Relaxed structures: P63mc AlN(11-20) on Pcca BiGaO3(010)

2 cells of AlN(11-20) on 1 of BiGaO3(010), with [1-100] along [100]; the film is strained by +0.8% and −0.7% in the plane and +0.1% along its normal. The learned potential PET-MAD placed the film on the substrate, for up to three pairs of terminations. DFT then relaxed up to 6 Å on each side of the interface, with the rest of the substrate held and the rest of the film rigid, and the same atoms of each slab alone.

The interface (48 Al, 16 Bi, 16 Ga, 48 N and 48 O atoms), relaxed in r2SCAN+rVV10:
176
Lattice="5.4134 0 0 0 9.8779 0 0 0 51.2" pbc="T T F"
Bi 4.072 3.825 6.607
Bi 4.05 8.764 6.609
O 3.365 0.683 7.299
O 2.163 4.088 7.303
O 4.756 5.623 7.297
O 0.546 9.03 7.303
O 5.036 2.805 8.254
O 3.084 7.744 8.254
Ga 1.305 3.537 8.793
Ga 1.401 8.476 8.794
Ga 3.898 1.407 8.867
Ga 4.221 6.343 8.868
O 2.5 2.376 9.627
O 0.205 7.316 9.627
O 4.879 0.551 10.171
O 0.538 4.495 10.187
O 3.241 5.491 10.174
O 2.169 9.433 10.188
Bi 1.331 1.16 11.4
Bi 4.071 3.86 11.387
Bi 1.375 6.098 11.399
Bi 4.05 8.799 11.384
O 3.219 0.504 12.582
O 2.194 4.435 12.582
O 4.901 5.443 12.582
O 0.512 9.374 12.582
O 0 2.47 13.248
O 2.707 7.408 13.248
Ga 4.06 1.39 13.966
Ga 1.353 3.549 13.966
Ga 4.06 6.329 13.966
Ga 1.353 8.488 13.966
O 2.707 2.47 14.684
O 0 7.408 14.684
O 4.901 0.504 15.35
O 0.512 4.435 15.35
O 3.219 5.443 15.35
O 2.194 9.374 15.35
Bi 1.353 1.125 16.538
Bi 4.06 3.814 16.538
Bi 1.353 6.064 16.538
Bi 4.06 8.753 16.538
O 3.219 0.504 17.725
O 2.194 4.435 17.725
O 4.901 5.443 17.725
O 0.512 9.374 17.725
O 0 2.47 18.391
O 2.707 7.408 18.391
Ga 4.06 1.39 19.109
Ga 1.353 3.549 19.109
Ga 4.06 6.329 19.109
Ga 1.353 8.488 19.109
O 2.707 2.47 19.827
O 0 7.408 19.827
O 4.901 0.504 20.493
O 0.512 4.435 20.493
O 3.219 5.443 20.493
O 2.194 9.374 20.493
Bi 1.376 6.091 21.552
Bi 1.345 1.112 21.656
Bi 4.144 8.658 21.657
Bi 3.874 3.699 21.803
O 2.222 4.733 22.902
O 0.459 9.465 22.903
O 3.036 9.851 23.182
O 5.385 2.195 23.347
O 5.003 4.794 23.31
O 3.031 7.287 23.388
O 2.635 2.494 23.605
Ga 1.092 3.601 23.889
O 0.476 7.103 23.954
Ga 1.697 8.496 23.958
Ga 3.936 1.334 24.08
Ga 4.318 6.282 24.191
Bi 1.256 1.095 25.706
Bi 1.742 5.945 25.743
O 4.422 0.986 25.807
O 1.24 3.696 25.802
O 1.59 8.747 25.873
O 3.944 5.912 25.972
Al 4.452 1.458 27.634
Al 0.683 3.864 27.617
Al 4.501 6.441 27.624
Al 0.817 8.795 27.625
N 0.833 0.82 27.734
N 4.424 3.249 27.664
N 0.855 5.753 27.681
N 4.536 8.232 27.67
N 3.536 0.826 29.129
N 1.726 3.323 29.108
Al 3.535 3.881 29.107
N 3.56 5.777 29.116
N 1.79 8.242 29.127
Al 3.59 8.812 29.107
Al 1.779 1.45 29.201
Al 1.789 6.368 29.19
N 0.838 0.847 30.703
Al 4.452 1.428 30.689
N 4.433 3.32 30.703
Al 0.82 3.89 30.685
N 0.843 5.786 30.7
Al 4.458 6.368 30.689
N 4.461 8.258 30.711
Al 0.846 8.826 30.683
N 3.54 0.85 32.24
N 1.736 3.318 32.238
Al 3.537 3.894 32.244
N 3.542 5.788 32.239
N 1.746 8.258 32.242
Al 3.546 8.833 32.242
Al 1.742 1.425 32.253
Al 1.744 6.365 32.252
N 0.831 0.85 33.795
Al 4.445 1.424 33.795
N 4.446 3.319 33.796
Al 0.833 3.894 33.796
N 0.831 5.789 33.795
Al 4.445 6.363 33.795
N 4.446 8.258 33.796
Al 0.833 8.833 33.796
N 3.538 0.85 35.347
Al 1.738 1.424 35.347
N 1.74 3.319 35.348
Al 3.54 3.894 35.348
N 3.538 5.789 35.347
Al 1.738 6.363 35.347
N 1.74 8.258 35.348
Al 3.54 8.833 35.348
N 0.831 0.85 36.898
Al 4.445 1.424 36.899
N 4.446 3.319 36.9
Al 0.833 3.894 36.899
N 0.831 5.789 36.898
Al 4.445 6.363 36.899
N 4.446 8.258 36.9
Al 0.833 8.833 36.899
N 3.538 0.85 38.45
Al 1.738 1.424 38.45
N 1.74 3.319 38.452
Al 3.54 3.894 38.451
N 3.538 5.789 38.45
Al 1.738 6.363 38.45
N 1.74 8.258 38.452
Al 3.54 8.833 38.451
N 0.83 0.849 39.998
Al 4.447 1.425 39.996
N 4.447 3.318 40
Al 0.83 3.895 39.997
N 0.83 5.788 39.998
Al 4.447 6.364 39.996
N 4.447 8.257 40
Al 0.83 8.834 39.997
N 3.546 0.853 41.55
Al 1.742 1.425 41.53
Al 3.533 3.895 41.531
N 3.546 5.792 41.55
Al 1.742 6.364 41.53
Al 3.533 8.834 41.531
N 1.729 3.323 41.551
N 1.729 8.262 41.551
N 0.83 0.841 43.104
Al 4.456 1.417 43.143
N 4.444 3.31 43.107
Al 0.818 3.887 43.143
N 0.83 5.78 43.104
Al 4.456 6.356 43.143
N 4.444 8.249 43.107
Al 0.818 8.826 43.143
Al 1.899 1.518 44.453
Al 3.373 3.988 44.454
Al 1.899 6.457 44.453
Al 3.373 8.927 44.454
N 3.535 0.81 44.624
N 1.736 3.281 44.625
N 3.535 5.75 44.624
N 1.736 8.22 44.625

The strained slab of P63mc AlN(11-20) alone (48 Al and 48 N atoms), relaxed in r2SCAN+rVV10:
96
Lattice="5.4134 0 0 0 9.8779 0 0 0 30.24" pbc="T T F"
N 0.831 0.82 6.603
N 4.444 3.289 6.604
N 0.831 5.759 6.603
N 4.444 8.228 6.603
Al 4.603 1.523 6.774
Al 0.672 3.993 6.774
Al 4.603 6.462 6.774
Al 0.672 8.932 6.774
N 3.537 0.847 8.132
Al 1.749 1.424 8.091
N 1.738 3.316 8.132
Al 3.526 3.893 8.091
N 3.537 5.786 8.133
Al 1.748 6.363 8.091
N 1.738 8.255 8.132
Al 3.526 8.832 8.091
N 0.838 0.86 9.686
Al 4.448 1.433 9.702
N 4.436 3.33 9.686
Al 0.827 3.902 9.702
N 0.838 5.799 9.686
Al 4.448 6.372 9.702
N 4.436 8.269 9.686
Al 0.827 8.841 9.702
N 3.536 0.857 11.242
Al 1.737 1.432 11.238
N 1.738 3.326 11.243
Al 3.537 3.902 11.238
N 3.535 5.796 11.242
Al 1.737 6.371 11.238
N 1.739 8.265 11.243
Al 3.538 8.841 11.238
N 0.829 0.859 12.791
Al 4.443 1.433 12.791
N 4.444 3.327 12.793
Al 0.831 3.902 12.792
N 0.829 5.798 12.791
Al 4.443 6.372 12.791
N 4.444 8.266 12.793
Al 0.831 8.841 12.792
N 3.536 0.859 14.343
Al 1.736 1.433 14.343
N 1.738 3.327 14.344
Al 3.538 3.902 14.344
N 3.536 5.798 14.343
Al 1.736 6.372 14.343
N 1.738 8.266 14.344
Al 3.538 8.841 14.344
N 0.829 0.859 15.895
Al 4.443 1.433 15.895
N 4.444 3.327 15.896
Al 0.831 3.902 15.896
N 0.829 5.798 15.895
Al 4.443 6.372 15.895
N 4.444 8.266 15.896
Al 0.831 8.841 15.896
N 3.536 0.859 17.447
Al 1.736 1.433 17.447
N 1.738 3.327 17.448
Al 3.538 3.902 17.448
N 3.536 5.798 17.447
Al 1.736 6.372 17.447
N 1.738 8.266 17.448
Al 3.538 8.841 17.448
N 0.828 0.857 18.995
Al 4.445 1.433 18.993
N 4.445 3.327 18.996
Al 0.828 3.903 18.993
N 0.828 5.796 18.995
Al 4.445 6.372 18.993
N 4.445 8.265 18.996
Al 0.828 8.842 18.993
N 3.544 0.862 20.546
Al 1.74 1.434 20.527
N 1.727 3.331 20.548
Al 3.531 3.903 20.528
N 3.544 5.801 20.546
Al 1.74 6.373 20.527
N 1.727 8.27 20.548
Al 3.531 8.842 20.528
N 0.829 0.849 22.101
Al 4.454 1.426 22.139
N 4.442 3.319 22.103
Al 0.816 3.896 22.139
N 0.829 5.788 22.101
Al 4.454 6.365 22.139
N 4.442 8.258 22.103
Al 0.816 8.835 22.139
Al 1.897 1.526 23.449
Al 1.897 6.465 23.449
Al 3.371 3.997 23.451
Al 3.371 8.935 23.451
N 3.533 0.819 23.621
N 1.735 3.289 23.622
N 3.533 5.758 23.621
N 1.735 8.228 23.622
